Relaxed crystal structures

SrLa4Si3O13 (P63), relaxed in r2SCAN:
{"group": "P6_3", "cell": {"a": 9.707, "c": 7.247}, "sites": [["Sr", "2b", "1/3", "2/3", -0.0014], ["La", "2b", "1/3", "2/3", 0.4984], ["La", "6c", 0.0127, 0.2449, 0.7509], ["Si", "6c", 0.03, 0.4003, 0.2489], ["O", "2a", 0, 0, 0.2582], ["O", "6c", 0.0886, 0.3383, 0.0719], ["O", "6c", 0.0898, 0.3449, 0.4314], ["O", "6c", 0.1228, 0.5939, 0.2538], ["O", "6c", 0.1618, 0.6784, 0.7435]]}

SrPbLa8Si6O26 (P3), relaxed in r2SCAN:
{"group": "P3", "cell": {"a": 9.722, "c": 7.254}, "sites": [["Sr", "1a", 0, 0, 0], ["Pb", "1b", "1/3", "2/3", 0.4909], ["La", "1a", 0, 0, 0.5003], ["La", "1b", "1/3", "2/3", 0.993], ["La", "3d", 0.4226, 0.1018, 0.7515], ["La", "3d", 0.4343, 0.3453, 0.2516], ["Si", "3d", 0.0367, 0.3031, 0.2493], ["Si", "3d", 0.0648, 0.7037, 0.7503], ["O", "1c", "2/3", "1/3", 0.2589], ["O", "1c", "2/3", "1/3", 0.7616], ["O", "3d", 0.0007, 0.5826, 0.574], ["O", "3d", 0.0108, 0.5882, 0.9323], ["O", "3d", 0.0731, 0.8622, 0.2557], ["O", "3d", 0.1493, 0.4951, 0.2398], ["O", "3d", 0.1843, 0.1694, 0.7448], ["O", "3d", 0.1932, 0.4513, 0.7574], ["O", "3d", 0.323, 0.0777, 0.4318], ["O", "3d", 0.3278, 0.084, 0.0729]]}

Sr2La8TiSi5O26 (P1), relaxed in r2SCAN:
{"group": "P1", "cell": {"a": 7.261, "b": 9.786, "c": 9.753, "alpha": 59.95, "beta": 89.97, "gamma": 89.88}, "sites": [["Sr", "1a", 0.9975, 0.3378, 0.3331], ["Sr", "1a", 0.4992, 0.6611, 0.6706], ["La", "1a", 0.5009, 0.3348, 0.3321], ["La", "1a", 0.9971, 0.6598, 0.6711], ["La", "1a", 0.7504, 0.0104, 0.2296], ["La", "1a", 0.2492, 0.7606, 0.2456], ["La", "1a", 0.75, 0.7564, 0.0102], ["La", "1a", 0.251, 0.9867, 0.7734], ["La", "1a", 0.7512, 0.2338, 0.7553], ["La", "1a", 0.252, 0.2465, 0.9833], ["Ti", "1a", 0.2476, 0.0271, 0.3732], ["Si", "1a", 0.7469, 0.6307, 0.398], ["Si", "1a", 0.2483, 0.5976, 0.03], ["Si", "1a", 0.7491, 0.9696, 0.6292], ["Si", "1a", 0.2499, 0.3666, 0.6047], ["Si", "1a", 0.7498, 0.4015, 0.9707], ["O", "1a", 0.2576, -0.0022, 0.0045], ["O", "1a", 0.7569, 0.0005, -0.0034], ["O", "1a", 0.06, 0.0981, 0.2349], ["O", "1a", 0.5703, 0.7506, 0.3358], ["O", "1a", 0.071, 0.6579, 0.0897], ["O", "1a", 0.5714, 0.9106, 0.7489], ["O", "1a", 0.072, 0.2484, 0.6667], ["O", "1a", 0.574, 0.341, 0.9105], ["O", "1a", 0.4432, 0.1012, 0.2436], ["O", "1a", 0.9286, 0.745, 0.3394], ["O", "1a", 0.4298, 0.6541, 0.0892], ["O", "1a", 0.9313, 0.9102, 0.7449], ["O", "1a", 0.4316, 0.2518, 0.6646], ["O", "1a", 0.932, 0.3507, 0.9065], ["O", "1a", 0.2556, 0.1325, 0.4804], ["O", "1a", 0.7532, 0.5302, 0.5909], ["O", "1a", 0.2545, 0.4052, 0.1237], ["O", "1a", 0.7549, 0.8775, 0.5284], ["O", "1a", 0.256, 0.4681, 0.4117], ["O", "1a", 0.7526, 0.5941, 0.8784], ["O", "1a", 0.7434, 0.1608, 0.5171], ["O", "1a", 0.2438, 0.4767, 0.6855], ["O", "1a", 0.7455, 0.3246, 0.1611], ["O", "1a", 0.2407, 0.8147, 0.4892], ["O", "1a", 0.7409, 0.517, 0.3212], ["O", "1a", 0.2425, 0.6762, 0.8393]]}

Sr2La8Si5CO26 (P1), relaxed in r2SCAN:
{"group": "P1", "cell": {"a": 7.234, "b": 9.613, "c": 9.636, "alpha": 60.16, "beta": 90.04, "gamma": 90.18}, "sites": [["Sr", "1a", 0.9998, 0.3273, 0.3341], ["Sr", "1a", 0.4986, 0.6712, 0.6637], ["La", "1a", 0.4931, 0.3292, 0.3333], ["La", "1a", 1.0015, 0.6752, 0.6607], ["La", "1a", 0.752, 0.0115, 0.237], ["La", "1a", 0.2531, 0.7779, 0.2453], ["La", "1a", 0.7518, 0.7525, 0.0161], ["La", "1a", 0.2506, 0.9883, 0.7611], ["La", "1a", 0.7497, 0.2298, 0.7551], ["La", "1a", 0.2497, 0.2413, 0.9948], ["C", "1a", 0.2499, 0.0298, 0.3692], ["Si", "1a", 0.7508, 0.6271, 0.4029], ["Si", "1a", 0.2491, 0.6035, 0.0296], ["Si", "1a", 0.7482, 0.9703, 0.6305], ["Si", "1a", 0.2471, 0.3743, 0.5938], ["Si", "1a", 0.7486, 0.3973, 0.9698], ["O", "1a", 0.261, 0.0018, -0.0054], ["O", "1a", 0.7587, -0.0012, 0.0052], ["O", "1a", 0.0936, 0.0761, 0.2664], ["O", "1a", 0.5743, 0.7494, 0.3416], ["O", "1a", 0.0731, 0.6685, 0.0862], ["O", "1a", 0.5723, 0.9114, 0.7522], ["O", "1a", 0.0707, 0.2511, 0.6545], ["O", "1a", 0.5691, 0.3361, 0.9117], ["O", "1a", 0.4108, 0.0779, 0.2692], ["O", "1a", 0.9331, 0.7449, 0.3495], ["O", "1a", 0.434, 0.656, 0.09], ["O", "1a", 0.9313, 0.9109, 0.7448], ["O", "1a", 0.4297, 0.2577, 0.6454], ["O", "1a", 0.9303, 0.3345, 0.9162], ["O", "1a", 0.2518, 0.1112, 0.4559], ["O", "1a", 0.7554, 0.5267, 0.5975], ["O", "1a", 0.2503, 0.4085, 0.121], ["O", "1a", 0.7528, 0.8764, 0.5295], ["O", "1a", 0.2514, 0.475, 0.3995], ["O", "1a", 0.7578, 0.592, 0.8768], ["O", "1a", 0.7422, 0.1624, 0.5159], ["O", "1a", 0.2426, 0.4903, 0.6709], ["O", "1a", 0.7411, 0.3157, 0.1635], ["O", "1a", 0.2473, 0.8646, 0.4717], ["O", "1a", 0.7454, 0.515, 0.3218], ["O", "1a", 0.2444, 0.6818, 0.8362]]}

Sr2La8SnSi5O26 (P1), relaxed in r2SCAN:
{"group": "P1", "cell": {"a": 7.272, "b": 9.849, "c": 9.786, "alpha": 59.94, "beta": 90.04, "gamma": 89.66}, "sites": [["Sr", "1a", 0.9989, 0.3381, 0.3365], ["Sr", "1a", 0.5007, 0.6548, 0.6777], ["La", "1a", 0.5056, 0.3371, 0.3258], ["La", "1a", 0.9954, 0.6545, 0.6729], ["La", "1a", 0.7528, 0.0082, 0.2286], ["La", "1a", 0.2499, 0.7535, 0.2473], ["La", "1a", 0.75, 0.7573, 0.0087], ["La", "1a", 0.2509, 0.986, 0.7795], ["La", "1a", 0.7513, 0.2343, 0.7562], ["La", "1a", 0.2556, 0.2462, 0.9829], ["Sn", "1a", 0.2515, 0.0211, 0.3792], ["Si", "1a", 0.7468, 0.6306, 0.3968], ["Si", "1a", 0.2468, 0.5961, 0.0295], ["Si", "1a", 0.7483, 0.9691, 0.6294], ["Si", "1a", 0.251, 0.3634, 0.6094], ["Si", "1a", 0.7543, 0.4031, 0.9709], ["O", "1a", 0.2588, -0.0053, 0.0111], ["O", "1a", 0.7582, 0.0005, -0.0063], ["O", "1a", 0.0523, 0.1026, 0.227], ["O", "1a", 0.5725, 0.7525, 0.3294], ["O", "1a", 0.0715, 0.6574, 0.0901], ["O", "1a", 0.5705, 0.9083, 0.7486], ["O", "1a", 0.0704, 0.2498, 0.6668], ["O", "1a", 0.5772, 0.3448, 0.9109], ["O", "1a", 0.4596, 0.1141, 0.2382], ["O", "1a", 0.93, 0.7413, 0.3413], ["O", "1a", 0.4296, 0.6509, 0.0884], ["O", "1a", 0.9309, 0.9116, 0.7449], ["O", "1a", 0.428, 0.2448, 0.6815], ["O", "1a", 0.9342, 0.3532, 0.9041], ["O", "1a", 0.2603, 0.137, 0.4896], ["O", "1a", 0.7494, 0.5307, 0.5894], ["O", "1a", 0.2522, 0.4049, 0.1238], ["O", "1a", 0.7559, 0.8772, 0.529], ["O", "1a", 0.2639, 0.4635, 0.4171], ["O", "1a", 0.7566, 0.595, 0.878], ["O", "1a", 0.7409, 0.1597, 0.5182], ["O", "1a", 0.2433, 0.474, 0.6889], ["O", "1a", 0.7522, 0.3306, 0.1597], ["O", "1a", 0.2447, 0.7963, 0.4922], ["O", "1a", 0.7421, 0.5166, 0.3213], ["O", "1a", 0.2404, 0.6751, 0.8394]]}

Sr2La8GeSi5O26 (P1), relaxed in r2SCAN:
{"group": "P1", "cell": {"a": 7.262, "b": 9.748, "c": 9.736, "alpha": 59.99, "beta": 89.99, "gamma": 89.9}, "sites": [["Sr", "1a", 0.9979, 0.3355, 0.3332], ["Sr", "1a", 0.4995, 0.6636, 0.6695], ["La", "1a", 0.5006, 0.3346, 0.3318], ["La", "1a", 0.9968, 0.6628, 0.6697], ["La", "1a", 0.7507, 0.0112, 0.231], ["La", "1a", 0.2499, 0.7632, 0.2458], ["La", "1a", 0.7503, 0.7562, 0.0113], ["La", "1a", 0.2509, 0.9865, 0.7727], ["La", "1a", 0.7511, 0.2334, 0.755], ["La", "1a", 0.2519, 0.247, 0.9845], ["Ge", "1a", 0.2486, 0.0288, 0.3719], ["Si", "1a", 0.748, 0.6304, 0.399], ["Si", "1a", 0.2484, 0.5988, 0.03], ["Si", "1a", 0.749, 0.97, 0.6296], ["Si", "1a", 0.2495, 0.3685, 0.6026], ["Si", "1a", 0.7498, 0.4017, 0.9701], ["O", "1a", 0.2586, -0.0009, 0.0039], ["O", "1a", 0.7578, 0.0007, -0.0025], ["O", "1a", 0.0622, 0.0958, 0.2401], ["O", "1a", 0.5714, 0.7508, 0.3363], ["O", "1a", 0.0717, 0.6606, 0.0888], ["O", "1a", 0.5717, 0.9111, 0.7497], ["O", "1a", 0.0723, 0.2491, 0.6653], ["O", "1a", 0.5734, 0.3408, 0.9105], ["O", "1a", 0.4426, 0.0999, 0.2478], ["O", "1a", 0.93, 0.7448, 0.3421], ["O", "1a", 0.4304, 0.6547, 0.0893], ["O", "1a", 0.9312, 0.9104, 0.7451], ["O", "1a", 0.4312, 0.2532, 0.6615], ["O", "1a", 0.932, 0.349, 0.9076], ["O", "1a", 0.2546, 0.1282, 0.479], ["O", "1a", 0.7532, 0.53, 0.5922], ["O", "1a", 0.2537, 0.4058, 0.1234], ["O", "1a", 0.7545, 0.8773, 0.5291], ["O", "1a", 0.2552, 0.4688, 0.4093], ["O", "1a", 0.7535, 0.5948, 0.8774], ["O", "1a", 0.7434, 0.1614, 0.5172], ["O", "1a", 0.2435, 0.4813, 0.681], ["O", "1a", 0.7451, 0.3248, 0.1607], ["O", "1a", 0.243, 0.8237, 0.4865], ["O", "1a", 0.7424, 0.5168, 0.3215], ["O", "1a", 0.2428, 0.6773, 0.8388]]}

Sr2La8ZrSi5O26 (P1), relaxed in r2SCAN:
{"group": "P1", "cell": {"a": 7.256, "b": 9.89, "c": 9.799, "alpha": 59.9, "beta": 89.79, "gamma": 89.99}, "sites": [["Sr", "1a", 0.9934, 0.3468, 0.325], ["Sr", "1a", 0.5012, 0.66, 0.6658], ["La", "1a", 0.5002, 0.3324, 0.3368], ["La", "1a", 0.998, 0.6508, 0.6826], ["La", "1a", 0.7423, 0.01, 0.223], ["La", "1a", 0.2454, 0.7535, 0.2453], ["La", "1a", 0.7507, 0.7588, 0.0066], ["La", "1a", 0.2556, 0.9875, 0.7783], ["La", "1a", 0.7535, 0.2377, 0.7533], ["La", "1a", 0.2497, 0.2469, 0.9807], ["Zr", "1a", 0.2324, 0.0216, 0.3783], ["Si", "1a", 0.7443, 0.6333, 0.3928], ["Si", "1a", 0.2518, 0.5959, 0.0289], ["Si", "1a", 0.7553, 0.97, 0.6264], ["Si", "1a", 0.2519, 0.3642, 0.609], ["Si", "1a", 0.7451, 0.4033, 0.9712], ["O", "1a", 0.2602, -0.0043, 0.009], ["O", "1a", 0.7492, 0.0033, -0.012], ["O", "1a", 0.043, 0.1081, 0.2193], ["O", "1a", 0.5631, 0.7466, 0.3422], ["O", "1a", 0.07, 0.6522, 0.0879], ["O", "1a", 0.5732, 0.9109, 0.7424], ["O", "1a", 0.0791, 0.2418, 0.6846], ["O", "1a", 0.575, 0.3391, 0.9099], ["O", "1a", 0.4442, 0.1045, 0.241], ["O", "1a", 0.9182, 0.753, 0.3134], ["O", "1a", 0.4288, 0.6568, 0.0878], ["O", "1a", 0.9353, 0.9078, 0.7449], ["O", "1a", 0.4379, 0.2554, 0.6597], ["O", "1a", 0.9311, 0.3597, 0.9041], ["O", "1a", 0.249, 0.139, 0.488], ["O", "1a", 0.7641, 0.5353, 0.5846], ["O", "1a", 0.2593, 0.4052, 0.1239], ["O", "1a", 0.766, 0.8806, 0.524], ["O", "1a", 0.2472, 0.4655, 0.4167], ["O", "1a", 0.744, 0.5944, 0.8788], ["O", "1a", 0.7508, 0.1601, 0.5176], ["O", "1a", 0.2492, 0.4708, 0.692], ["O", "1a", 0.7397, 0.3291, 0.1601], ["O", "1a", 0.2304, 0.7936, 0.4919], ["O", "1a", 0.7335, 0.5161, 0.3217], ["O", "1a", 0.2483, 0.6742, 0.839]]}

SrLa8MgSi6O26 (P3), relaxed in r2SCAN:
{"group": "P3", "cell": {"a": 9.636, "c": 7.112}, "sites": [["Sr", "1a", 0, 0, 0], ["La", "1a", 0, 0, 0.4976], ["La", "1b", "1/3", "2/3", 0.9833], ["La", "3d", 0.4217, 0.1056, 0.7434], ["La", "3d", 0.4362, 0.3467, 0.2443], ["Mg", "1b", "1/3", "2/3", 0.4803], ["Si", "3d", 0.0455, 0.313, 0.2562], ["Si", "3d", 0.0732, 0.703, 0.7333], ["O", "1c", "2/3", "1/3", 0.281], ["O", "1c", "2/3", "1/3", 0.8112], ["O", "3d", 0.0067, 0.8272, 0.7484], ["O", "3d", 0.047, 0.6043, 0.9315], ["O", "3d", 0.0726, 0.8563, 0.2494], ["O", "3d", 0.1576, 0.5064, 0.2699], ["O", "3d", 0.2094, 0.4727, 0.6868], ["O", "3d", 0.3125, 0.077, 0.4335], ["O", "3d", 0.3384, 0.0736, 0.073], ["O", "3d", 0.4348, 0.3934, 0.5822]]}

BaSrLa8Si6O26 (P3), relaxed in r2SCAN:
{"group": "P3", "cell": {"a": 9.739, "c": 7.3}, "sites": [["Ba", "1a", 0, 0, 0], ["Sr", "1b", "1/3", "2/3", 0.4979], ["La", "1a", 0, 0, 0.4982], ["La", "1b", "1/3", "2/3", 0.9976], ["La", "3d", 0.4229, 0.101, 0.7508], ["La", "3d", 0.4356, 0.3459, 0.2519], ["Si", "3d", 0.0368, 0.3079, 0.2519], ["Si", "3d", 0.0657, 0.7008, 0.7445], ["O", "1c", "2/3", "1/3", 0.2467], ["O", "1c", "2/3", "1/3", 0.7503], ["O", "3d", 0.0065, 0.5883, 0.928], ["O", "3d", 0.009, 0.5795, 0.5703], ["O", "3d", 0.0785, 0.8593, 0.2696], ["O", "3d", 0.1481, 0.4992, 0.2406], ["O", "3d", 0.1894, 0.1737, 0.7294], ["O", "3d", 0.1965, 0.4551, 0.7553], ["O", "3d", 0.3242, 0.0802, 0.0728], ["O", "3d", 0.3341, 0.0829, 0.4285]]}

SrCaLa8Si6O26 (P3), relaxed in r2SCAN:
{"group": "P3", "cell": {"a": 9.681, "c": 7.196}, "sites": [["Sr", "1a", 0, 0, 0], ["Ca", "1b", "1/3", "2/3", 0.4913], ["La", "1a", 0, 0, 0.4994], ["La", "1b", "1/3", "2/3", 0.9926], ["La", "3d", 0.4214, 0.1019, 0.7479], ["La", "3d", 0.4348, 0.3464, 0.249], ["Si", "3d", 0.0401, 0.3061, 0.2521], ["Si", "3d", 0.0699, 0.7037, 0.7444], ["O", "1c", "2/3", "1/3", 0.2677], ["O", "1c", "2/3", "1/3", 0.7816], ["O", "3d", 0.0287, 0.596, 0.9342], ["O", "3d", 0.0719, 0.8605, 0.253], ["O", "3d", 0.1541, 0.4984, 0.2547], ["O", "3d", 0.18, 0.1745, 0.7471], ["O", "3d", 0.1996, 0.463, 0.7277], ["O", "3d", 0.318, 0.0781, 0.4329], ["O", "3d", 0.3318, 0.0796, 0.0724], ["O", "3d", 0.4247, 0.4113, 0.5757]]}
